Relaxed crystal structures

Ba(OH)Cl·2H2O (P4/nmm), relaxed in r2SCAN+rVV10:
{"group": "P4/nmm", "origin": 1, "cell": {"a": 4.781, "c": 10.765}, "sites": [["Ba", "2c", 0, 0.5, 0.1819], ["Cl", "2a", 0, 0, 0], ["O", "4f", 0, 0, 0.3245], ["O", "2c", 0, 0.5, 0.5708], ["H", "8i", 0, 0.1727, 0.6224], ["H", "2c", 0, 0.5, 0.4815]]}

BaCO3·H2O (P21/m), relaxed in r2SCAN+rVV10:
{"group": "P2_1/m", "cell": {"a": 4.418, "b": 5.321, "c": 8.49, "beta": 98.66}, "sites": [["Ba", "2e", 0.3389, 0.25, 0.1851], ["C", "2e", 0.06, 0.25, 0.8217], ["O", "2e", 0.8026, 0.25, 0.7271], ["O", "4f", 0.1869, 0.0405, 0.8702], ["O", "2e", 0.2657, 0.25, 0.5047], ["H", "2e", 0.0856, 0.25, 0.5576], ["H", "2e", 0.4438, 0.25, 0.5877]]}

BaBe(OH)4 (I41/a), relaxed in r2SCAN+rVV10:
{"group": "I4_1/a", "origin": 1, "cell": {"a": 7.708, "c": 6.804}, "sites": [["Ba", "4b", 0, 0, 0.5], ["Be", "4a", 0, 0, 0], ["O", "16f", 0.1626, 0.0677, 0.1362], ["H", "16f", 0.1365, 0.1822, 0.191]]}

BaHPO4·H2O (P21), relaxed in r2SCAN+rVV10:
{"group": "P2_1", "cell": {"a": 4.644, "b": 5.465, "c": 9.685, "beta": 100.46}, "sites": [["Ba", "2a", 0.7831, 0.25, 0.1443], ["P", "2a", 0.7627, 0.2522, 0.794], ["O", "2a", 0.0657, 0.2525, 0.7554], ["O", "2a", 0.7102, 0.0208, 0.8741], ["O", "2a", 0.7135, 0.4796, 0.8784], ["O", "2a", 0.5362, 0.2578, 0.6469], ["O", "2a", 0.8728, 0.2748, 0.4393], ["H", "2a", 0.3324, 0.2517, 0.6653], ["H", "2a", 0.7192, 0.2578, 0.4956], ["H", "2a", 0.9656, 0.4278, 0.4742]]}

Ba(OH)F·2H2O (P4/nmm), relaxed in r2SCAN+rVV10:
{"group": "P4/nmm", "origin": 1, "cell": {"a": 4.515, "c": 10.155}, "sites": [["Ba", "2c", 0, 0.5, 0.1453], ["F", "2a", 0, 0, 0], ["O", "4f", 0, 0, 0.3074], ["O", "2c", 0, 0.5, 0.5683], ["H", "8i", 0, 0.1792, 0.6335], ["H", "2c", 0, 0.5, 0.4736]]}

BaHPO4·H2O (P1), relaxed in r2SCAN+rVV10:
{"group": "P1", "cell": {"a": 5.823, "b": 5.447, "c": 6.552, "alpha": 131.27, "beta": 111.66, "gamma": 101.94}, "sites": [["Ba", "1a", 0.624, 0.249, 0.876], ["P", "1a", 0.0877, -0.0412, -0.0754], ["O", "1a", 0.2315, 0.3963, 0.1227], ["O", "1a", 0.7747, 0.7667, 0.8347], ["O", "1a", 0.3351, 1.0147, 1.1918], ["O", "1a", 0.0434, 0.1278, 0.5227], ["O", "1a", 1.0347, 0.6593, 0.5754], ["H", "1a", 0.1137, 0.2913, 0.7628], ["H", "1a", 0.5215, 0.3364, 0.4595], ["H", "1a", 1.037, 0.2964, 0.5088]]}

BaHPO4·H2O (P1), relaxed in r2SCAN+rVV10:
{"group": "P1", "cell": {"a": 4.42, "b": 5.012, "c": 5.634, "alpha": 108.52, "beta": 100.75, "gamma": 101.21}, "sites": [["Ba", "1a", 0, 0, 0], ["H", "1a", 0.285, 0.6998, 0.4203], ["H", "1a", 0.4406, 0.5852, 0.1936], ["H", "1a", 0.7694, 0.2446, 0.5069], ["P", "1a", 0.3818, 0.37, 0.6777], ["O", "1a", 0.0513, 0.1444, 0.557], ["O", "1a", 0.2528, 0.6455, 0.2319], ["O", "1a", 0.3556, 0.6833, 0.7373], ["O", "1a", 0.5678, 0.3115, 0.4581], ["O", "1a", 0.5695, 0.334, 0.9154]]}
